Relaxed crystal structures

YRuPO (P4/nmm), relaxed in r2SCAN:
{"group": "P4/nmm", "origin": 2, "cell": {"a": 3.96, "c": 7.953}, "sites": [["Y", "2c", 0.25, 0.25, 0.1337], ["Ru", "2b", 0.75, 0.25, 0.5], ["P", "2c", 0.25, 0.25, 0.6491], ["O", "2a", 0.75, 0.25, 0]]}

YRuSiH (P4/nmm), relaxed in r2SCAN:
{"group": "P4/nmm", "origin": 2, "cell": {"a": 4.087, "c": 7.151}, "sites": [["Y", "2c", 0.25, 0.25, 0.1612], ["Ru", "2b", 0.75, 0.25, 0.5], ["Si", "2c", 0.25, 0.25, 0.6624], ["H", "2a", 0.75, 0.25, 0]]}

Y2Ru2I (R-3m), relaxed in r2SCAN:
{"group": "R-3m", "cell": {"a": 4.226, "c": 25.497}, "sites": [["Y", "6c", 0, 0, 0.0698], ["Ru", "6c", 0, 0, 0.3281], ["I", "3b", 0, 0, 0.5]]}

Y2RuH2 (I4/mmm), relaxed in PBE:
{"group": "I4/mmm", "cell": {"a": 3.461, "c": 12.571}, "sites": [["Ru", "2a", 0, 0, 0], ["Y", "4e", 0, 0, 0.3651], ["H", "4d", 0, 0.5, 0.25]]}

YRuSiF (P4/nmm), relaxed in PBE:
{"group": "P4/nmm", "origin": 2, "cell": {"a": 4.135, "c": 7.594}, "sites": [["Y", "2c", 0.25, 0.25, 0.1872], ["Ru", "2b", 0.75, 0.25, 0.5], ["Si", "2c", 0.25, 0.25, 0.6491], ["F", "2a", 0.75, 0.25, 0]]}

YRuAsO (P4/nmm), relaxed in r2SCAN:
{"group": "P4/nmm", "origin": 2, "cell": {"a": 4.016, "c": 8.104}, "sites": [["Y", "2c", 0.25, 0.25, 0.1287], ["Ru", "2b", 0.75, 0.25, 0.5], ["As", "2c", 0.25, 0.25, 0.6652], ["O", "2a", 0.75, 0.25, 0]]}

YRuAsO (P4/nmm), relaxed in PBEsol:
{"group": "P4/nmm", "origin": 2, "cell": {"a": 4.001, "c": 7.925}, "sites": [["Y", "2c", 0.25, 0.25, 0.1302], ["Ru", "2b", 0.75, 0.25, 0.5], ["As", "2c", 0.25, 0.25, 0.6689], ["O", "2a", 0.75, 0.25, 0]]}

YRuSbO (P4/nmm), relaxed in r2SCAN:
{"group": "P4/nmm", "origin": 2, "cell": {"a": 4.121, "c": 8.638}, "sites": [["Y", "2c", 0.25, 0.25, 0.1155], ["Ru", "2b", 0.75, 0.25, 0.5], ["Sb", "2c", 0.25, 0.25, 0.677], ["O", "2a", 0.75, 0.25, 0]]}
